Relaxed crystal structures

La2PI2 (P-3m1), relaxed in vdW-DF3-opt2:
{"group": "P-3m1", "cell": {"a": 4.293, "c": 10.835}, "sites": [["La", "2d", "1/3", "2/3", 0.1487], ["P", "1a", 0, 0, 0], ["I", "2d", "1/3", "2/3", 0.6548]]}

La2PBr2 (P-3m1), relaxed in vdW-DF3-opt2:
{"group": "P-3m1", "cell": {"a": 4.228, "c": 9.993}, "sites": [["La", "2d", "1/3", "2/3", 0.1637], ["P", "1a", 0, 0, 0], ["Br", "2d", "1/3", "2/3", 0.6499]]}

La2SbI2 (P-3m1), relaxed in vdW-DF3-opt2:
{"group": "P-3m1", "cell": {"a": 4.516, "c": 10.914}, "sites": [["La", "2d", "1/3", "2/3", 0.1651], ["Sb", "1a", 0, 0, 0], ["I", "2d", "1/3", "2/3", 0.6508]]}

La2SbCl2 (P-3m1), relaxed in vdW-DF3-opt2:
{"group": "P-3m1", "cell": {"a": 4.565, "c": 8.25}, "sites": [["La", "2d", "1/3", "2/3", 0.218], ["Sb", "1a", 0, 0, 0], ["Cl", "2d", "1/3", "2/3", 0.6173]]}

La2SbCl2 (R-3m), relaxed in vdW-DF3-opt2:
{"group": "R-3m", "cell": {"a": 4.403, "c": 27.906}, "sites": [["La", "6c", 0, 0, 0.4], ["Sb", "3a", 0, 0, 0], ["Cl", "6c", 0, 0, 0.2122]]}

Y2PBr2 (P-3m1), relaxed in vdW-DF3-opt2:
{"group": "P-3m1", "cell": {"a": 3.972, "c": 9.769}, "sites": [["Y", "2d", "1/3", "2/3", 0.1557], ["P", "1a", 0, 0, 0], ["Br", "2d", "1/3", "2/3", 0.6591]]}

Ac2BiI2 (P-3m1), relaxed in vdW-DF3-opt2:
{"group": "P-3m1", "cell": {"a": 4.742, "c": 11.03}, "sites": [["Ac", "2d", "1/3", "2/3", 0.1713], ["Bi", "1a", 0, 0, 0], ["I", "2d", "1/3", "2/3", 0.6447]]}

Ac2AsBr2 (P-3m1), relaxed in vdW-DF3-opt2:
{"group": "P-3m1", "cell": {"a": 4.477, "c": 10.03}, "sites": [["Ac", "2d", "1/3", "2/3", 0.1727], ["As", "1a", 0, 0, 0], ["Br", "2d", "1/3", "2/3", 0.6416]]}
